Relaxed structures from a DFT study of a free-standing (111) film of 5 cation layers cut from monoclinic (P21/c) HfO2; with 5 H2O taken up on each face per 49 Å² cell

They can include metastable forms, forms that only their symmetry keeps from distorting, and reference structures, such as a clean host or a free molecule. Many lattices were held, and may come from another functional. Learned potentials proposed many of the starting structures, and made any amorphous part.

A film (20 H, 20 Hf and 50 O atoms), relaxed in r2SCAN+rVV10:
90
Lattice="7.2621 0 0 -3.1046 6.6914 0 0 0 34" pbc="T T F"
H 4.004 3.097 6.987
O 3.88 2.793 7.888
H 4.514 1.397 8.536
H 3.962 3.611 8.525
H 2.353 2.351 8.646
H 1.054 6.59 8.883
O 4.843 0.576 8.98
O 1.569 2.04 9.141
H 0.843 2.716 9.086
H -1.285 3.694 9.22
H 3.348 5.31 9.203
O 3.998 4.672 9.53
O -0.5 3.445 9.717
H -1.897 5.7 9.721
O -1.094 6.091 10.14
H -0.456 1.917 10.164
O 1.657 5.309 10.582
O -0.299 1.07 10.677
O 3.581 2.056 10.947
Hf 5.046 0.552 11.318
Hf 1.761 1.141 11.253
Hf -0.127 4.616 11.433
Hf 3.219 4.126 11.488
O 1.304 3.129 11.879
O 5.209 4.23 12.034
O 0.097 6.571 12.298
O 3.041 5.904 12.544
O 5.5 1.625 13.023
O 1.121 0.941 13.252
O 3.273 3.333 13.491
O -0.093 4.343 13.648
Hf 5.254 3.386 13.997
Hf 1.396 2.896 14.126
Hf 6.513 0.228 14.261
Hf -0.463 6.419 14.36
O -2.35 5.466 14.711
O 1.513 6.506 14.884
O -0.45 2.186 15.112
O 2.366 1.465 15.381
O 1.851 3.931 15.825
O 4.665 3.218 16.057
O -0.394 5.555 16.301
O 3.469 6.632 16.483
Hf -2.301 5.171 16.918
Hf 1.578 5.664 16.853
Hf 6.208 2.021 17.148
Hf 2.825 2.513 17.083
O 4.317 1.053 17.518
O 0.918 2.13 17.699
O 3.121 4.467 17.944
O -1.328 3.753 18.176
O -1.841 6.219 18.619
O 0.974 5.499 18.889
O 6.273 1.178 19.116
O 2.874 2.219 19.29
Hf 0.987 1.265 19.64
Hf 4.378 0.765 19.739
Hf -0.872 4.788 19.875
Hf 2.532 4.299 20.004
O 0.617 3.341 20.353
O 4.513 4.353 20.51
O 2.507 0.052 20.748
O 2.285 6.059 20.979
O 4.746 1.782 21.456
O 0.426 1.114 21.703
O 2.577 3.454 21.966
O -0.78 4.556 22.122
Hf 4.567 3.559 22.513
Hf 0.651 3.069 22.568
Hf 5.844 0.441 22.683
Hf -1.238 6.543 22.748
O 4.204 5.629 23.053
O 0.822 6.616 23.324
O 6.129 2.376 23.419
H 0.98 5.768 23.837
O 1.617 1.593 23.861
H 2.42 1.983 24.28
O 1.025 4.24 24.284
O 3.788 3.012 24.47
H 4.438 2.375 24.798
H 1.81 3.991 24.781
H -0.32 4.968 24.914
O -1.046 5.644 24.859
O 6.047 0.417 25.021
H 6.732 1.095 25.118
H -1.83 5.333 25.354
H 3.823 4.074 25.475
H 3.271 6.287 25.464
O 3.904 4.892 26.112
H 3.78 4.588 27.013

A film (20 H, 20 Hf and 50 O atoms), relaxed in r2SCAN+rVV10:
90
Lattice="7.2621 0 0 -3.1046 6.6914 0 0 0 34" pbc="T T F"
H 3.979 3.109 6.989
O 3.856 2.804 7.891
H 4.489 1.409 8.538
H 3.937 3.622 8.528
H 2.328 2.363 8.649
H 1.027 6.601 8.885
O 4.817 0.588 8.982
O 1.545 2.052 9.143
H 0.819 2.728 9.088
H -1.309 3.708 9.219
H 3.32 5.321 9.205
O 3.971 4.684 9.532
O -0.524 3.46 9.716
H -1.926 5.711 9.724
O -1.123 6.102 10.144
H -0.483 1.934 10.166
O 1.63 5.321 10.584
O -0.327 1.086 10.68
O 3.554 2.067 10.951
Hf 5.02 0.563 11.32
Hf 1.734 1.153 11.255
Hf -0.154 4.627 11.435
Hf 3.192 4.138 11.49
O 1.278 3.14 11.881
O 5.184 4.235 12.035
O 0.071 6.58 12.301
O 3.021 5.917 12.541
O 5.468 1.633 13.029
O 1.095 0.952 13.255
O 3.245 3.353 13.495
O -0.12 4.351 13.653
Hf 5.227 3.395 13.999
Hf 1.371 2.906 14.129
Hf 6.487 0.235 14.263
Hf -0.488 6.43 14.364
O -2.374 5.476 14.714
O 1.492 6.503 14.885
O -0.474 2.19 15.116
O 2.353 1.479 15.376
O 1.815 3.932 15.838
O 4.64 3.226 16.059
O -0.421 5.582 16.31
O 3.443 6.635 16.49
Hf -2.324 5.177 16.922
Hf 1.554 5.668 16.857
Hf 2.801 2.515 17.089
Hf 6.186 2.024 17.15
O 4.3 1.061 17.523
O 0.9 2.108 17.699
O 3.099 4.463 17.951
O -1.322 3.766 18.156
O -1.889 6.21 18.641
O 0.956 5.51 18.893
O 6.244 1.221 19.144
O 2.85 2.21 19.3
Hf 0.966 1.269 19.649
Hf 4.36 0.764 19.751
Hf -0.886 4.773 19.871
Hf 2.518 4.298 20.017
O 0.615 3.345 20.349
O 4.511 4.284 20.496
O 2.488 0.031 20.749
O 2.285 6.066 20.974
O 4.642 1.724 21.521
O 0.438 1.152 21.726
O 2.55 3.504 22.002
O -0.773 4.535 22.117
Hf 4.569 3.539 22.515
Hf 0.647 3.059 22.6
Hf 5.838 0.425 22.705
Hf -1.222 6.526 22.73
O 4.23 5.659 22.933
O 6.104 2.344 23.424
O 0.829 6.548 23.432
O 1.713 1.577 23.87
H 0.993 5.829 24.077
H 2.513 1.94 24.29
O 0.93 4.107 24.436
O 3.875 3.42 24.504
H 3.097 3.982 24.643
H -0.429 4.862 24.835
O -1.252 5.445 24.817
H -2.002 4.819 24.874
O 6.11 0.065 24.964
H 0.993 3.492 25.173
H 3.947 6.689 25.166
H 5.749 0.831 25.514
H 4.642 2.599 25.667
O 5.157 2.056 26.333
H 4.523 1.807 27.011

A film (20 H, 20 Hf and 50 O atoms), relaxed in r2SCAN+rVV10:
90
Lattice="7.2621 0 0 -3.1046 6.6914 0 0 0 34" pbc="T T F"
H 3.24 5.909 6.98
O 2.606 5.658 7.656
H 3.12 5.115 8.323
H 5.116 0.191 8.478
H 3.813 1.023 8.826
H -0.492 4.223 8.819
O 4.754 0.956 9.028
H 2.504 2.894 9.119
O 1.753 2.268 9.175
H 0.931 2.851 9.156
H 4.666 3.732 9.349
O 3.888 4.295 9.488
O -0.429 3.607 9.556
H -2.014 5.773 9.703
H -0.494 1.89 9.917
O -1.215 6.137 10.124
O -0.331 1.17 10.561
O 1.658 5.371 10.569
O 3.53 2.055 11.061
Hf 5.027 0.598 11.287
Hf 1.721 1.188 11.263
Hf -0.148 4.654 11.393
Hf 3.193 4.176 11.477
O 1.274 3.179 11.876
O 5.214 4.205 11.99
O 0.062 6.56 12.266
O 3.127 5.994 12.467
O 5.47 1.644 13.023
O 1.118 0.993 13.245
O 3.249 3.442 13.499
O -0.117 4.367 13.647
Hf 5.243 3.414 13.977
Hf 1.388 2.94 14.123
Hf 6.507 0.255 14.241
Hf -0.464 6.446 14.344
O -2.347 5.504 14.694
O 1.523 6.478 14.847
O -0.454 2.198 15.101
O 2.405 1.509 15.344
O 1.81 3.938 15.849
O 4.665 3.25 16.043
O -0.4 5.626 16.301
O 3.462 6.647 16.476
Hf 1.579 5.685 16.846
Hf -2.297 5.196 16.906
Hf 6.213 2.04 17.136
Hf 2.827 2.529 17.076
O 4.33 1.078 17.505
O 0.93 2.098 17.681
O 3.127 4.475 17.939
O -1.28 3.786 18.133
O -1.875 6.215 18.638
O 0.984 5.527 18.881
O 6.269 1.247 19.135
O 2.877 2.22 19.288
Hf 0.994 1.278 19.637
Hf 4.39 0.778 19.74
Hf -0.857 4.784 19.858
Hf 2.549 4.31 20.005
O 0.648 3.358 20.335
O 4.543 4.282 20.482
O 2.518 0.04 20.736
O 2.324 6.081 20.957
O 4.664 1.729 21.516
O 0.47 1.164 21.715
O 2.579 3.521 21.992
O -0.743 4.544 22.106
Hf 4.599 3.548 22.504
Hf 0.679 3.07 22.59
Hf 5.87 0.435 22.694
Hf -1.189 6.536 22.718
O 4.263 5.669 22.921
O 6.135 2.353 23.412
O 0.863 6.551 23.42
O 1.748 1.586 23.857
H 1.026 5.832 24.066
H 2.546 1.95 24.281
O 0.959 4.113 24.429
O 3.906 3.427 24.494
H 3.126 3.986 24.636
H -0.399 4.874 24.829
O -1.221 5.456 24.81
H -1.971 4.829 24.864
O 6.147 0.082 24.956
H 1.012 3.496 25.164
H 3.984 6.689 25.152
H 5.807 0.859 25.501
H 4.71 2.631 25.652
O 5.247 2.107 26.316
H 4.635 1.878 27.02
